Relaxed structures from a DFT study of ScCp3 adsorbed on hydroxylated α-Al2O3(0001), with 15.3 bridging OH per nm²

They can include metastable forms and reference structures, such as a clean host or a free molecule. Learned potentials proposed many of the starting structures, and made any amorphous part.

The free adsorbate (C15H15Sc), relaxed in r2SCAN+rVV10:
31
C15H15Sc
Sc 0 0 0
C 0.576 0.511 2.403
C 1.075 1.627 1.688
C -0.024 2.361 1.207
C -1.199 1.672 1.556
C -0.829 0.539 2.322
H 1.173 -0.22 2.924
H 2.117 1.892 1.573
H 0.028 3.26 0.615
H -2.209 1.977 1.323
H -1.511 -0.167 2.768
C 1.059 -2.251 0.682
C 0.704 -2.324 -0.688
C -0.701 -2.298 -0.772
C -1.215 -2.21 0.546
C -0.127 -2.225 1.437
H 2.065 -2.261 1.077
H 1.394 -2.396 -1.513
H -1.29 -2.347 -1.674
H -2.26 -2.182 0.818
H -0.19 -2.16 2.511
C 0.827 1.775 -1.592
C 1.277 0.562 -2.169
C 0.152 -0.136 -2.644
C -0.997 0.599 -2.302
C -0.578 1.798 -1.674
H 1.457 2.544 -1.175
H 2.307 0.252 -2.269
H 0.165 -1.1 -3.125
H -2.019 0.322 -2.521
H -1.227 2.587 -1.33

A slab (Al49C15H36O84Sc), relaxed in r2SCAN+rVV10 with the first 35 atoms held:
185
Lattice="12.5758 0 0 -6.2879 10.891 0 0 0 28" pbc="T T F"
Al 0.001 0 5
Al 8.085 1.556 5
Al 3.594 3.112 5
Al -0.897 4.668 5
Al 7.187 6.224 5
Al 2.696 7.78 5
Al -1.796 9.335 5
O 11.002 0.59 5.137
O 1.299 1.069 5.137
O 3.871 1.453 5.137
O 6.511 2.146 5.137
O 9.383 2.625 5.137
O -0.621 3.009 5.137
O 2.019 3.702 5.137
O 4.892 4.181 5.137
O 7.464 4.565 5.137
O -2.472 5.258 5.137
O 0.401 5.737 5.137
O 2.972 6.121 5.137
O 5.612 6.814 5.137
O -4.091 7.293 5.137
O -1.519 7.677 5.137
O 1.121 8.369 5.137
O 3.994 8.848 5.137
O 6.565 9.233 5.137
O -3.37 9.925 5.137
O -0.498 10.404 5.137
O 2.074 10.789 5.137
Al 5.391 1.038 6.002
Al 0.899 2.594 6.002
Al 8.984 4.149 6.002
Al 4.492 5.705 6.002
Al 0.001 7.261 6.002
Al -4.49 8.817 6.002
Al 3.594 10.373 6.002
Al 2.696 0.519 6.28
Al 10.78 2.075 6.28
Al 6.289 3.631 6.28
Al 1.797 5.188 6.281
Al -2.695 6.743 6.28
Al 5.39 8.299 6.281
Al 0.899 9.854 6.28
O 4.276 0.066 7.28
O 6.789 0.559 7.277
O 9.598 0.933 7.279
O -0.216 1.622 7.281
O 2.297 2.116 7.279
O 5.106 2.489 7.278
O 7.869 3.177 7.28
O 10.383 3.671 7.277
O 0.615 4.045 7.279
O 3.376 4.733 7.282
O 5.89 5.227 7.278
O 8.699 5.601 7.278
O -1.114 6.29 7.279
O 1.4 6.783 7.278
O 4.207 7.156 7.28
O 6.97 7.845 7.281
O -3.092 8.338 7.277
O -0.283 8.712 7.279
O 2.479 9.401 7.281
O 4.992 9.895 7.279
O -4.775 10.269 7.279
Al -0.897 4.668 8.147
Al -1.796 9.334 8.149
Al 0.001 -0.001 8.15
Al 8.086 1.554 8.15
Al 3.595 3.111 8.151
Al 7.187 6.223 8.152
Al 2.696 7.778 8.153
Al 5.389 1.038 8.609
Al 0.896 2.596 8.612
Al 8.98 4.15 8.61
Al 4.488 5.707 8.613
Al -0.001 7.263 8.611
Al -4.495 8.818 8.611
Al 3.592 10.373 8.613
O 8.361 0.121 9.464
O 11.187 0.479 9.471
O 1.113 0.966 9.466
O 3.868 1.677 9.461
O 6.697 2.034 9.462
O 9.197 2.52 9.465
O -0.623 3.232 9.464
O 2.2 3.589 9.477
O 4.706 4.075 9.464
O 7.462 4.789 9.462
O -2.29 5.147 9.463
O 0.214 5.633 9.462
O 2.969 6.345 9.467
O 5.795 6.702 9.47
O 8.297 7.189 9.466
O -1.522 7.899 9.463
O 1.306 8.258 9.467
O 3.809 8.745 9.47
O 6.562 9.457 9.463
O -3.185 9.812 9.464
O -0.683 10.299 9.465
Al 2.697 0.518 10.381
Al 10.779 2.074 10.388
Al 6.292 3.63 10.383
Al 1.795 5.187 10.395
Al -2.697 6.741 10.386
Al 5.393 8.299 10.395
Al 0.901 9.852 10.389
Al 12.558 0.021 10.721
Al 8.063 1.576 10.721
Al 3.578 3.131 10.724
Al -0.924 4.689 10.713
Al 7.163 6.244 10.725
Al 2.675 7.801 10.726
Al -1.817 9.35 10.719
O 6.932 0.447 11.606
H 4.843 0.593 11.595
O 9.605 1.1 11.568
O -0.416 1.547 11.632
O 2.453 2.002 11.619
H 0.331 2.17 11.647
O 5.123 2.65 11.554
O 7.662 3.097 11.625
O -2.054 3.559 11.6
O 0.608 4.227 11.583
O 3.182 4.658 11.619
O 6.039 5.109 11.611
H 3.933 5.277 11.64
O 8.705 5.769 11.568
O -1.323 6.21 11.623
O 1.543 6.671 11.608
H -0.57 6.825 11.643
O 4.215 7.328 11.574
O 6.763 7.764 11.629
O -2.94 8.225 11.618
O -0.277 8.879 11.566
O 2.269 9.322 11.629
O 5.15 9.785 11.618
O -4.756 10.434 11.552
O -2.208 10.881 11.618
H 8.416 3.71 11.651
H 7.517 8.378 11.655
H 3.02 9.94 11.657
H 2.853 1.697 12.438
H -1.683 3.296 12.444
H 6.43 4.817 12.438
H -2.53 7.92 12.431
H 7.3 0.177 12.45
H 9.765 1.346 12.479
H 5.342 2.835 12.467
H 0.687 4.57 12.475
H 8.867 6.028 12.474
H 1.889 6.418 12.467
H 4.378 7.587 12.481
H -0.097 9.116 12.475
H 5.534 9.511 12.455
H -4.572 10.633 12.469
H 2.312 4.292 13.57
H 0.35 0.69 13.696
H 4.58 1.037 13.683
H -0.065 3.205 14.266
H 4.687 3.646 14.41
H -3.749 10.148 14.449
C 1.884 4.246 14.566
C 0.675 0.469 14.706
C 4.593 1.432 14.69
C 0.643 3.663 14.94
C 4.665 2.796 15.076
C -4.466 10.622 15.106
C 2.496 4.734 15.737
Sc 2.361 2.087 15.813
H 3.459 5.217 15.785
C 4.599 0.653 15.862
C -0.003 0.871 15.87
H 11.671 1.461 15.895
H -1.746 10.468 15.898
C 0.525 3.755 16.341
C 4.67 2.848 16.484
C -4.431 10.608 16.515
C 1.689 4.394 16.835
H -0.303 3.414 16.941
C 0.742 0.451 16.987
C 4.604 1.518 16.97
H 4.725 3.737 17.092
H -3.695 10.119 17.133
H 1.893 4.62 17.873
H 0.483 0.614 18.024
H 4.602 1.224 18.01

A slab (Al49C15H36O84Sc), relaxed in r2SCAN+rVV10 with the first 35 atoms held:
185
Lattice="12.5758 0 0 -6.2879 10.891 0 0 0 28" pbc="T T F"
Al 0.001 0 5
Al 8.085 1.556 5
Al 3.594 3.112 5
Al -0.897 4.668 5
Al 7.187 6.224 5
Al 2.696 7.78 5
Al -1.796 9.335 5
O 11.002 0.59 5.137
O 1.299 1.069 5.137
O 3.871 1.453 5.137
O 6.511 2.146 5.137
O 9.383 2.625 5.137
O -0.621 3.009 5.137
O 2.019 3.702 5.137
O 4.892 4.181 5.137
O 7.464 4.565 5.137
O -2.472 5.258 5.137
O 0.401 5.737 5.137
O 2.972 6.121 5.137
O 5.612 6.814 5.137
O -4.091 7.293 5.137
O -1.519 7.677 5.137
O 1.121 8.369 5.137
O 3.994 8.848 5.137
O 6.565 9.233 5.137
O -3.37 9.925 5.137
O -0.498 10.404 5.137
O 2.074 10.789 5.137
Al 5.391 1.038 6.002
Al 0.899 2.594 6.002
Al 8.984 4.149 6.002
Al 4.492 5.705 6.002
Al 0.001 7.261 6.002
Al -4.49 8.817 6.002
Al 3.594 10.373 6.002
Al 2.696 0.519 6.281
Al 10.78 2.075 6.281
Al 6.289 3.631 6.282
Al 1.797 5.187 6.282
Al -2.695 6.742 6.281
Al 5.39 8.298 6.282
Al 0.899 9.854 6.282
O 4.276 0.065 7.28
O 6.79 0.558 7.278
O 9.598 0.932 7.28
O -0.216 1.621 7.281
O 2.297 2.116 7.279
O 5.106 2.489 7.279
O 7.869 3.177 7.281
O 10.382 3.67 7.278
O 0.615 4.044 7.28
O 3.376 4.732 7.283
O 5.89 5.226 7.279
O 8.699 5.6 7.279
O -1.115 6.289 7.279
O 1.399 6.782 7.279
O 4.207 7.156 7.281
O 6.97 7.845 7.281
O -3.092 8.337 7.277
O -0.283 8.712 7.279
O 2.479 9.4 7.282
O 4.992 9.894 7.279
O -4.775 10.268 7.279
Al -0.898 4.667 8.149
Al -1.795 9.333 8.149
Al -6.287 10.89 8.15
Al 8.087 1.554 8.151
Al 3.595 3.11 8.152
Al 7.187 6.221 8.152
Al 2.696 7.778 8.155
Al 5.39 1.037 8.61
Al 0.895 2.596 8.612
Al 8.98 4.149 8.611
Al 4.488 5.706 8.614
Al -0.001 7.261 8.612
Al -4.495 8.816 8.611
Al 3.591 10.372 8.614
O 8.361 0.12 9.465
O 11.187 0.478 9.471
O 1.112 0.966 9.466
O 3.868 1.676 9.46
O 6.696 2.033 9.464
O 9.197 2.519 9.466
O -0.624 3.231 9.465
O 2.199 3.588 9.477
O 4.705 4.073 9.467
O 7.462 4.788 9.464
O -2.29 5.146 9.464
O 0.213 5.632 9.465
O 2.969 6.343 9.469
O 5.795 6.701 9.47
O 8.298 7.188 9.467
O -1.522 7.898 9.463
O 1.306 8.256 9.469
O 3.808 8.743 9.469
O 6.563 9.456 9.463
O -3.185 9.81 9.464
O -0.682 10.297 9.465
Al 2.697 0.517 10.375
Al 10.779 2.073 10.39
Al 6.291 3.629 10.386
Al 1.794 5.185 10.397
Al -2.696 6.739 10.386
Al 5.391 8.297 10.393
Al 0.902 9.851 10.39
Al 12.559 0.018 10.719
Al 8.063 1.575 10.722
Al 3.576 3.131 10.723
Al -0.924 4.688 10.715
Al 7.162 6.243 10.725
Al 2.674 7.798 10.728
Al -1.816 9.348 10.718
O 6.932 0.446 11.606
H 4.843 0.597 11.592
O 9.604 1.1 11.571
O -0.418 1.542 11.633
O 2.455 1.997 11.621
O 5.119 2.647 11.56
O 7.661 3.096 11.627
O -2.055 3.558 11.6
O 0.608 4.223 11.583
O 3.176 4.652 11.628
O 6.036 5.109 11.608
O 8.704 5.768 11.569
O -1.323 6.209 11.625
O 1.545 6.668 11.612
H -0.568 6.82 11.645
O 4.215 7.324 11.573
O 6.763 7.763 11.629
O -2.938 8.224 11.62
O -0.276 8.878 11.568
O 2.27 9.321 11.629
O 5.148 9.782 11.614
O -4.755 10.436 11.555
O -2.206 10.882 11.61
H 0.33 2.164 11.654
H 8.412 3.713 11.651
H 3.927 5.27 11.652
H 7.514 8.379 11.66
H 3.021 9.936 11.659
H 2.88 1.694 12.428
H -1.687 3.308 12.45
H 6.419 4.824 12.441
H -2.52 7.917 12.429
H 7.299 0.175 12.451
H 9.757 1.356 12.48
H 5.327 2.835 12.474
H 0.698 4.541 12.483
H 8.867 6.025 12.476
H 1.905 6.4 12.461
H 4.384 7.574 12.481
H -0.097 9.115 12.477
H 5.522 9.498 12.452
H -4.579 10.68 12.463
H 0.065 0.372 13.64
H 2.258 3.885 13.616
H 4.399 0.597 13.756
H -0.171 2.848 14.148
H -4.124 9.693 14.368
C 0.36 0.095 14.644
H 4.588 3.142 14.65
C 1.788 3.812 14.59
C 4.369 0.926 14.787
C 0.505 3.27 14.877
C -4.819 10.187 15.033
C 4.477 2.258 15.26
C 12.259 0.489 15.81
H 11.381 1.114 15.841
Sc 2.099 1.606 15.826
C 2.346 4.251 15.806
C 4.266 0.081 15.908
H 3.32 4.699 15.925
H -2.127 9.9 15.875
C 0.306 3.342 16.27
C -4.809 10.121 16.441
C 4.389 2.232 16.666
H -0.57 3.027 16.813
C 1.461 3.922 16.847
C -5.898 10.888 16.923
C 4.238 0.879 17.065
H -4.106 9.579 17.052
H 4.442 3.082 17.328
H 1.611 4.121 17.899
H 0.121 0.131 17.961
H 4.159 0.525 18.084

A slab (Al49C15H36O84Sc), relaxed in r2SCAN+rVV10 with the first 35 atoms held:
185
Lattice="12.5758 0 0 -6.2879 10.891 0 0 0 28" pbc="T T F"
Al 0.001 0 5
Al 8.085 1.556 5
Al 3.594 3.112 5
Al -0.897 4.668 5
Al 7.187 6.224 5
Al 2.696 7.78 5
Al -1.796 9.335 5
O 11.002 0.59 5.137
O 1.299 1.069 5.137
O 3.871 1.453 5.137
O 6.511 2.146 5.137
O 9.383 2.625 5.137
O -0.621 3.009 5.137
O 2.019 3.702 5.137
O 4.892 4.181 5.137
O 7.464 4.565 5.137
O -2.472 5.258 5.137
O 0.401 5.737 5.137
O 2.972 6.121 5.137
O 5.612 6.814 5.137
O -4.091 7.293 5.137
O -1.519 7.677 5.137
O 1.121 8.369 5.137
O 3.994 8.848 5.137
O 6.565 9.233 5.137
O -3.37 9.925 5.137
O -0.498 10.404 5.137
O 2.074 10.789 5.137
Al 5.391 1.038 6.002
Al 0.899 2.594 6.002
Al 8.984 4.149 6.002
Al 4.492 5.705 6.002
Al 0.001 7.261 6.002
Al -4.49 8.817 6.002
Al 3.594 10.373 6.002
Al 2.695 0.519 6.281
Al 10.78 2.075 6.281
Al 6.289 3.631 6.282
Al 1.797 5.187 6.282
Al -2.695 6.742 6.282
Al 5.391 8.298 6.282
Al 0.899 9.854 6.28
O 4.275 0.067 7.28
O 6.789 0.56 7.278
O 9.599 0.933 7.277
O -0.216 1.622 7.281
O 2.297 2.115 7.279
O 5.107 2.489 7.28
O 7.868 3.177 7.282
O 10.382 3.671 7.279
O 0.614 4.045 7.28
O 3.377 4.733 7.281
O 5.891 5.226 7.279
O 8.699 5.6 7.28
O -1.115 6.289 7.282
O 1.399 6.782 7.278
O 4.208 7.155 7.278
O 6.97 7.845 7.281
O -3.092 8.338 7.277
O -0.284 8.712 7.278
O 2.478 9.4 7.28
O 4.992 9.895 7.278
O -4.775 10.268 7.279
Al 8.088 1.555 8.149
Al 2.697 7.777 8.149
Al -1.797 9.335 8.146
Al 3.594 3.111 8.151
Al -0.898 4.666 8.153
Al 7.187 6.222 8.154
Al -6.286 10.89 8.152
Al 5.387 1.04 8.61
Al 0.895 2.595 8.611
Al 8.98 4.152 8.614
Al 4.491 5.705 8.613
Al -0.004 7.26 8.611
Al -4.495 8.816 8.613
Al 3.593 10.372 8.61
O 8.362 0.123 9.458
O 11.184 0.478 9.469
O 1.111 0.965 9.466
O 3.869 1.678 9.465
O 6.692 2.032 9.473
O 9.198 2.521 9.466
O -0.622 3.234 9.465
O 2.202 3.59 9.468
O 4.706 4.075 9.468
O 7.461 4.787 9.467
O -2.289 5.147 9.471
O 0.214 5.633 9.469
O 2.969 6.343 9.463
O 5.795 6.7 9.469
O 8.298 7.186 9.466
O -1.523 7.9 9.464
O 1.301 8.254 9.469
O 3.809 8.74 9.461
O 6.563 9.457 9.465
O -3.188 9.816 9.463
O -0.683 10.299 9.461
Al 2.692 0.52 10.384
Al 10.782 2.075 10.387
Al 6.289 3.629 10.395
Al 1.797 5.185 10.387
Al -2.697 6.742 10.396
Al 5.392 8.296 10.393
Al 0.9 9.853 10.377
Al 12.552 0.019 10.724
Al 8.065 1.574 10.717
Al 3.572 3.133 10.722
Al -0.921 4.692 10.726
Al 7.164 6.244 10.727
Al 2.677 7.797 10.717
Al -1.818 9.352 10.711
O 6.947 0.434 11.611
H 4.825 0.612 11.639
O 9.603 1.102 11.574
O -0.423 1.542 11.629
O 2.442 2.002 11.607
O 5.108 2.658 11.585
O 7.663 3.092 11.628
O -2.044 3.556 11.612
O 0.621 4.216 11.572
O 3.171 4.654 11.628
O 6.038 5.109 11.611
O 8.705 5.769 11.573
O -1.323 6.211 11.633
O 1.558 6.668 11.623
O 4.213 7.325 11.571
O 6.762 7.766 11.627
O -2.955 8.233 11.595
O -0.282 8.886 11.575
O 2.28 9.329 11.602
O 5.136 9.781 11.607
H 3.038 9.937 11.63
O -4.769 10.44 11.571
O -2.213 10.884 11.612
H 0.331 2.156 11.651
H 8.413 3.71 11.657
H 3.925 5.267 11.651
H -0.576 6.833 11.66
H 7.515 8.379 11.654
H 7.37 0.115 12.414
H 2.828 1.722 12.44
H -1.646 3.276 12.44
H 1.985 6.359 12.427
H 5.503 9.502 12.449
H 9.766 1.393 12.471
H 5.245 2.965 12.483
H 0.786 4.483 12.475
H 6.409 4.846 12.457
H 8.873 6.008 12.485
H 4.369 7.573 12.482
H -2.639 7.981 12.466
H -0.167 9.185 12.478
H -4.629 10.692 12.484
H 1.407 8.354 13.566
H -2.44 10.04 13.613
H 6.925 1.847 13.658
H -1.21 7.735 14.289
H 2.704 10.564 14.276
H 4.424 1.741 14.602
C 1.572 8.674 14.585
C -2.295 9.663 14.62
C 6.646 1.738 14.698
C -1.638 8.454 14.975
C 2.267 9.853 14.963
C 5.322 1.704 15.201
H 8.6 1.703 15.74
C 7.523 1.704 15.797
H 0.689 7.05 15.802
C 1.235 7.979 15.758
C -2.73 10.278 15.809
Sc -0.091 10.283 15.764
H 3.037 0.329 15.879
C -1.636 8.359 16.381
C 2.327 9.889 16.369
C 5.389 1.614 16.606
C 1.657 8.742 16.863
C -2.29 9.504 16.896
C 6.759 1.587 16.972
H -1.224 7.557 16.971
H 2.802 10.645 16.974
H 4.554 1.584 17.288
H 1.54 8.477 17.904
H -2.46 9.717 17.942
H 7.143 1.531 17.981

A slab (Al49C15H36O84Sc), relaxed in r2SCAN+rVV10 with the first 35 atoms held:
185
Lattice="12.5758 0 0 -6.2879 10.891 0 0 0 28" pbc="T T F"
Al 0.001 0 5
Al 8.085 1.556 5
Al 3.594 3.112 5
Al -0.897 4.668 5
Al 7.187 6.224 5
Al 2.696 7.78 5
Al -1.796 9.335 5
O 11.002 0.59 5.137
O 1.299 1.069 5.137
O 3.871 1.453 5.137
O 6.511 2.146 5.137
O 9.383 2.625 5.137
O -0.621 3.009 5.137
O 2.019 3.702 5.137
O 4.892 4.181 5.137
O 7.464 4.565 5.137
O -2.472 5.258 5.137
O 0.401 5.737 5.137
O 2.972 6.121 5.137
O 5.612 6.814 5.137
O -4.091 7.293 5.137
O -1.519 7.677 5.137
O 1.121 8.369 5.137
O 3.994 8.848 5.137
O 6.565 9.233 5.137
O -3.37 9.925 5.137
O -0.498 10.404 5.137
O 2.074 10.789 5.137
Al 5.391 1.038 6.002
Al 0.899 2.594 6.002
Al 8.984 4.149 6.002
Al 4.492 5.705 6.002
Al 0.001 7.261 6.002
Al -4.49 8.817 6.002
Al 3.594 10.373 6.002
Al 2.696 0.519 6.28
Al 10.78 2.074 6.28
Al 6.289 3.631 6.28
Al 1.798 5.187 6.28
Al -2.694 6.743 6.279
Al 5.39 8.299 6.28
Al 0.899 9.854 6.28
O 4.275 0.066 7.281
O 6.789 0.559 7.278
O 9.597 0.933 7.279
O -0.216 1.621 7.28
O 2.298 2.115 7.278
O 5.106 2.489 7.279
O 7.869 3.177 7.281
O 10.382 3.67 7.277
O 0.615 4.044 7.278
O 3.377 4.733 7.281
O 5.891 5.226 7.277
O 8.7 5.6 7.277
O -1.114 6.289 7.279
O 1.4 6.783 7.278
O 4.208 7.156 7.279
O 6.97 7.845 7.279
O -3.092 8.339 7.277
O -0.283 8.712 7.278
O 2.479 9.401 7.281
O 4.992 9.894 7.278
O -4.775 10.268 7.279
Al -0.896 4.666 8.147
Al 7.188 6.222 8.146
Al -1.794 9.334 8.149
Al 0 0 8.151
Al 8.086 1.554 8.153
Al 3.595 3.11 8.151
Al 2.697 7.779 8.153
Al 5.388 1.038 8.612
Al 0.897 2.594 8.612
Al 8.981 4.147 8.611
Al 4.489 5.706 8.612
Al 0 7.261 8.61
Al -4.495 8.819 8.609
Al 3.59 10.374 8.613
O 8.358 0.121 9.465
O 11.185 0.479 9.467
O 1.113 0.965 9.466
O 3.869 1.677 9.464
O 6.694 2.035 9.469
O 9.196 2.519 9.467
O -0.624 3.231 9.461
O 2.204 3.589 9.468
O 4.707 4.077 9.467
O 7.464 4.789 9.464
O -2.289 5.146 9.465
O 0.217 5.629 9.462
O 2.971 6.345 9.465
O 5.796 6.701 9.466
O 8.3 7.187 9.459
O -1.52 7.901 9.459
O 1.304 8.257 9.47
O 3.807 8.743 9.466
O 6.564 9.458 9.464
O -3.189 9.812 9.47
O -0.685 10.299 9.465
Al 2.696 0.518 10.387
Al 10.779 2.072 10.393
Al 6.29 3.63 10.388
Al 1.8 5.185 10.388
Al -2.693 6.741 10.376
Al 5.389 8.299 10.388
Al 0.9 9.853 10.393
Al 12.553 0.021 10.721
Al 8.061 1.576 10.727
Al 3.572 3.133 10.723
Al -0.915 4.681 10.713
Al 7.167 6.243 10.711
Al 2.673 7.801 10.725
Al -1.816 9.353 10.717
O 6.932 0.446 11.609
O 9.602 1.103 11.571
O -0.424 1.541 11.627
O 2.45 1.998 11.614
O 5.114 2.659 11.568
O 7.662 3.101 11.63
O -2.05 3.562 11.6
O 0.623 4.208 11.563
O 3.171 4.654 11.629
O 6.045 5.117 11.614
O 8.705 5.778 11.576
O -1.305 6.217 11.604
O 1.547 6.667 11.612
H -0.549 6.83 11.619
O 4.215 7.325 11.573
O 6.771 7.771 11.609
O -2.938 8.216 11.609
H 7.517 8.395 11.638
O -0.28 8.883 11.574
O 2.271 9.321 11.627
O 5.139 9.78 11.606
O -4.771 10.437 11.578
O -2.219 10.875 11.625
H 4.827 0.593 11.651
H 0.322 2.163 11.653
H 8.422 3.707 11.652
H 3.923 5.269 11.656
H 3.022 9.938 11.654
H 2.855 1.719 12.439
H 6.45 4.814 12.431
H 1.942 6.381 12.44
H -2.521 7.915 12.422
H 7.299 0.172 12.452
H 9.772 1.339 12.482
H 5.283 2.905 12.477
H -1.711 3.297 12.459
H 0.793 4.435 12.477
H 8.826 6.087 12.475
H 4.372 7.588 12.48
H -0.123 9.151 12.481
H 5.504 9.514 12.453
H -4.633 10.753 12.471
H -1.908 5.384 13.503
H -2.309 9.623 13.714
H 6.868 7.147 13.766
H -0.498 7.684 14.234
H 8.245 4.623 14.392
C -2.192 5.227 14.535
C -2.003 9.272 14.691
H -4.957 9.543 14.652
C 7.032 7.401 14.806
C 9.102 4.846 15.011
C -1.034 8.268 14.969
C 7.418 8.684 15.275
C -1.342 5.349 15.65
H -0.304 5.638 15.616
Sc -3.178 7.23 15.814
H 6.547 5.539 15.907
C 6.834 6.578 15.93
C -2.438 9.801 15.918
H -3.186 10.568 16.041
C 9.16 4.781 16.416
C -0.904 8.172 16.37
C 7.497 8.631 16.679
C -2.098 5.117 16.814
H -0.238 7.519 16.91
C -1.798 9.1 16.957
H 8.354 4.51 17.08
C 7.162 7.314 17.083
H -4.818 9.443 17.339
H -1.732 5.144 17.83
H -1.925 9.272 18.016
H 7.122 6.956 18.102
